Trigonal HgGaAsS from first principles

This crystal was built from CdGaAsS (R3m; itself a constructed crystal) by replacing Cd by Hg.

How was it computed?
Structure relaxed by r2SCAN in our DFT code. Relaxed separately: the hybrid HSE06 (VASP).

Computing times, on virtual CPUs of a shared AMD EPYC server
Method | k-points | One run
r2SCAN (our DFT code) | 8×8×8 | 37 s on 1 CPU
HISS (our DFT code) | 4×4×4 | 60 s on 1 CPU
HSE06 (VASP) | 4×4×4 | not given
One run is the wall time to compute the 4-atom cell from scratch, at fixed geometry with those k-points, plus any analysis of its bands, orbitals and charges, which differs between methods. Semilocal runs correct the energies, forces and stresses of HISS (our DFT code) and HSE06 (VASP) for a coarse k-mesh, and a single run's time leaves them out.

Spin-orbit coupling is left out of the properties listed below, though the crystal holds Hg. The formation energy's elemental references include the S8 molecule. For the thermal conductivity, force constants were fitted to randomly displaced supercells, with k-meshes of their own, for the phonons' Boltzmann equation with three-phonon, four-phonon and isotope scattering. The crystal is perfect, ordered and at its 0 K volume, and conduction and scattering by electrons are left out. With r2SCAN or PBEsol, half of about 90 measured crystals came within a fifth and nine in ten within a factor of 2, not counting the softest and most anharmonic, for which no value is given. Where a gap was too narrow for Born charges, long-range dipole forces are left out, which in tests changed a value by up to about 10%. A learned potential lacks long-range dipole forces, and is typically 10 to 25% from DFT. The HSE06 k-mesh is coarse, which can put its gap about 0.05 eV off.

Where are the atoms?
data_HgGaAsS
_symmetry_space_group_name_H-M 'R3m'
_symmetry_Int_Tables_number 160
_cell_length_a 4.058
_cell_length_b 4.058
_cell_length_c 20.319
_cell_angle_alpha 90
_cell_angle_beta 90
_cell_angle_gamma 120
loop_
_atom_site_label
_atom_site_fract_x
_atom_site_fract_y
_atom_site_fract_z
S1 0 0 0.6136
Ga1 0 0 0.5006
As1 0 0 0.1299
Hg1 0 0 0.0044

What does the calculation predict?
Property | Method and value
Band gap (eV) | r2SCAN gives 0.39, HSE06 gives 0.84
Formation energy (eV/atom) | r2SCAN gives −0.394, HSE06 gives −0.390
Volume per atom (Å³) | r2SCAN gives 24.15, HSE06 gives 24.24
Mean lattice thermal conductivity at 300 K (W/(m K)) | r2SCAN gives 3.3

In r2SCAN the valence edge is mainly As p and S p. The hybrid HISS in our DFT code disagrees on the band gap, giving 1.27 eV. Local-orbital LDA in the program CP2K disagrees on the band gap, giving 0.00 eV.

What is known of its stability?
At 0 K, r2SCAN finds no imaginary vibration at the zone centre.